Relaxed point defects in C2Hf3Al (P-3m1)

Each is one defect in a periodic cell, named by the atoms that it adds and removes. Nearby atoms may have rearranged, and its site needn't be the most stable one. Unless it was free, the lattice is the bulk crystal's, which may come from another functional.

One Al vacancy (Al11C24Hf36), relaxed in r2SCAN:
71
Lattice="4.9496 8.573 0 4.9496 -8.573 0 0 -17.146 -12.5119" pbc="T T T"
C 3.303 -22.859 -12.506
C 1.66 -19.984 -12.509
C 8.253 -19.978 -12.507
C 3.304 -17.137 -12.505
C 6.604 -17.13 -12.503
C 1.647 -14.287 -12.506
Hf 3.225 -15.284 -11.155
Hf 1.714 -12.407 -11.17
Hf 8.182 -12.411 -11.154
Hf 4.957 -12.274 -11.163
Hf 4.95 -23.737 -11.13
Hf 1.714 -18.119 -11.127
Hf 8.195 -18.113 -11.128
Hf 4.955 -18.01 -11.138
Hf 6.688 -15.284 -11.14
C 3.303 -13.324 -9.872
C 4.95 -21.911 -9.837
C 3.284 -19.037 -9.814
C 6.618 -19.036 -9.821
C 1.663 -16.17 -9.806
C 4.96 -16.201 -9.816
C 8.244 -16.178 -9.791
C 6.603 -13.325 -9.85
C 4.954 -10.459 -9.804
Hf 4.952 -20.013 -8.664
Hf 4.946 -14.271 -8.692
Hf 1.68 -14.231 -8.594
Hf 8.235 -14.24 -8.557
Hf 3.3 -11.452 -8.622
Hf 6.593 -11.443 -8.578
Hf 4.964 -8.537 -8.557
Hf 6.597 -17.163 -8.516
Hf 3.312 -17.136 -8.549
Al 3.841 -9.973 -6.261
Al 6.612 -9.753 -6.278
Al 3.403 -3.398 -6.273
Al 6.558 -3.113 -6.258
Al 4.789 -1.176 -6.28
Al 5.109 -15.829 -6.224
Al 6.282 -13.415 -6.228
Al 3.614 -13.327 -6.231
Al 3.04 -7.419 -6.224
Al 7.144 -7.204 -6.237
Al 5.008 -5.595 -6.247
Hf 3.313 0.006 -3.956
Hf 6.595 -0.021 -3.98
Hf 4.967 -8.54 -3.945
Hf 3.285 -5.668 -3.936
Hf 6.632 -5.658 -3.905
Hf 1.647 -2.865 -3.927
Hf 8.25 -2.875 -3.88
Hf 4.953 -2.852 -3.836
Hf 4.943 2.865 -3.805
C 4.953 -6.64 -2.701
C 3.288 -3.799 -2.666
C 1.655 -0.939 -2.695
C 4.955 -0.941 -2.675
C 8.257 -0.936 -2.699
C 3.292 1.905 -2.664
C 6.615 1.898 -2.687
C 4.956 4.788 -2.663
C 6.609 -3.795 -2.644
Hf 3.224 -1.842 -1.357
Hf 6.683 -1.838 -1.352
Hf 4.957 0.87 -1.357
Hf 1.71 0.996 -1.37
Hf 8.192 0.997 -1.382
Hf 4.957 6.625 -1.363
Hf 4.949 -4.84 -1.348
Hf 1.723 -4.713 -1.34
Hf 8.186 -4.713 -1.324
